Relaxed surfaces of HfAlW8 (P4/m)

Miller indices refer to the conventional cell with roughly a = 7.1 Å, c = 3.2 Å. A slab's termination, or an adsorbate's site, needn't be the most stable one. Unless it was free, the lattice is the bulk crystal's, which may come from another functional.

A (110) slab with Al5Hf beyond the crystal's formula (Al7Hf3W16), relaxed in r2SCAN:
26
Lattice="3.2076 0 0 0 10.0605 0 0 0 27.0865" pbc="T T F"
Al 0 1.924 7.689
Al 1.604 7.146 7.705
Hf 0 4.951 8.326
Al 1.604 10.024 8.652
W 1.604 2.939 9.541
W 0 8.065 9.608
W 1.604 6.035 10.531
W 0 1.042 10.597
W 0 4.05 11.453
W 1.604 9.046 11.469
W 0 7.036 12.514
W 1.604 2.165 12.574
Hf 0 0 13.543
Al 1.604 5.03 13.543
W 1.604 7.895 14.512
W 0 3.024 14.573
W 1.604 1.014 15.618
W 0 6.011 15.633
W 0 9.019 16.489
W 1.604 4.025 16.556
W 0 1.995 17.479
W 1.604 7.121 17.546
Al 1.604 0.036 18.435
Hf 0 5.109 18.761
Al 1.604 2.915 19.382
Al 0 8.137 19.398

A (110) slab with Al3Hf beyond the crystal's formula (Al5Hf3W16), relaxed in r2SCAN:
24
Lattice="3.2076 0 0 0 10.0605 0 0 0 27.0608" pbc="T T F"
Al 1.604 7.126 7.698
Hf 0 4.89 8.352
Al 1.604 10.049 8.696
W 1.604 2.924 9.586
W 0 8.088 9.579
W 0 1.05 10.549
W 1.604 6.032 10.505
W 0 4.053 11.451
W 1.604 9.037 11.468
W 0 7.038 12.486
W 1.604 2.168 12.568
Hf 0 0 13.53
Al 1.604 5.03 13.53
W 1.604 7.893 14.493
W 0 3.022 14.575
W 1.604 1.024 15.593
W 0 6.008 15.61
W 0 9.011 16.512
W 1.604 4.028 16.556
W 0 1.973 17.482
W 1.604 7.136 17.474
Al 1.604 0.012 18.365
Hf 0 5.171 18.709
Al 1.604 2.935 19.363

A (110) slab with Al8Hf2W2 beyond the crystal's formula (Al12Hf6W34), relaxed in r2SCAN:
52
Lattice="6.4152 0 0 0 10.0605 0 0 0 27.0865" pbc="T T F"
Al 0 1.929 7.645
Al 1.57 7.161 7.695
Al 4.845 7.161 7.695
W 3.208 2.103 7.759
Hf 3.208 4.935 8.234
Hf 0 4.945 8.304
Al 1.616 10.048 8.623
Al 4.799 10.048 8.623
W 1.611 2.94 9.541
W 4.805 2.94 9.541
W 0 8.066 9.616
W 3.208 8.052 9.575
W 1.6 6.027 10.519
W 4.815 6.027 10.519
W 0 1.032 10.619
W 3.208 1.04 10.591
W 0 4.077 11.48
W 3.208 4.059 11.464
W 1.609 9.048 11.462
W 4.806 9.048 11.462
W 0 7.04 12.502
W 3.208 7.04 12.504
W 1.602 2.174 12.573
W 4.813 2.174 12.573
Hf 0 0 13.543
Hf 3.208 0 13.543
Al 1.605 5.03 13.543
Al 4.81 5.03 13.543
W 1.602 7.887 14.514
W 4.813 7.887 14.514
W 0 3.02 14.585
W 3.208 3.021 14.582
W 1.609 1.012 15.624
W 4.806 1.012 15.624
W 0 5.984 15.607
W 3.208 6.001 15.623
W 0 9.028 16.467
W 3.208 9.021 16.496
W 1.6 4.033 16.568
W 4.815 4.033 16.568
W 0 1.994 17.471
W 3.208 2.008 17.511
W 1.611 7.121 17.545
W 4.805 7.121 17.545
Al 1.616 0.012 18.464
Al 4.799 0.012 18.464
Hf 0 5.115 18.782
Hf 3.208 5.126 18.853
W 3.208 7.958 19.327
Al 1.57 2.899 19.391
Al 4.845 2.899 19.391
Al 0 8.131 19.441

A (110) slab with AlHf5 beyond the crystal's formula (Al3Hf7W16), relaxed in r2SCAN:
26
Lattice="3.2076 0 0 0 10.0605 0 0 0 27.0865" pbc="T T F"
Hf 1.604 7.421 7.427
Hf 0 1.965 7.519
Hf 0 5.039 8.352
Al 1.604 0.008 8.699
W 1.604 2.956 9.518
W 0 8.072 9.557
W 1.604 6.048 10.519
W 0 1.045 10.615
W 0 4.045 11.463
W 1.604 9.06 11.466
W 0 7.036 12.497
W 1.604 2.166 12.582
Hf 0 0 13.543
Al 1.604 5.03 13.543
W 1.604 7.894 14.505
W 0 3.025 14.59
W 1.604 1.001 15.62
W 0 6.016 15.624
W 0 9.015 16.471
W 1.604 4.013 16.568
W 0 1.988 17.53
W 1.604 7.105 17.569
Al 1.604 10.053 18.388
Hf 0 5.022 18.734
Hf 0 8.095 19.567
Hf 1.604 2.639 19.66
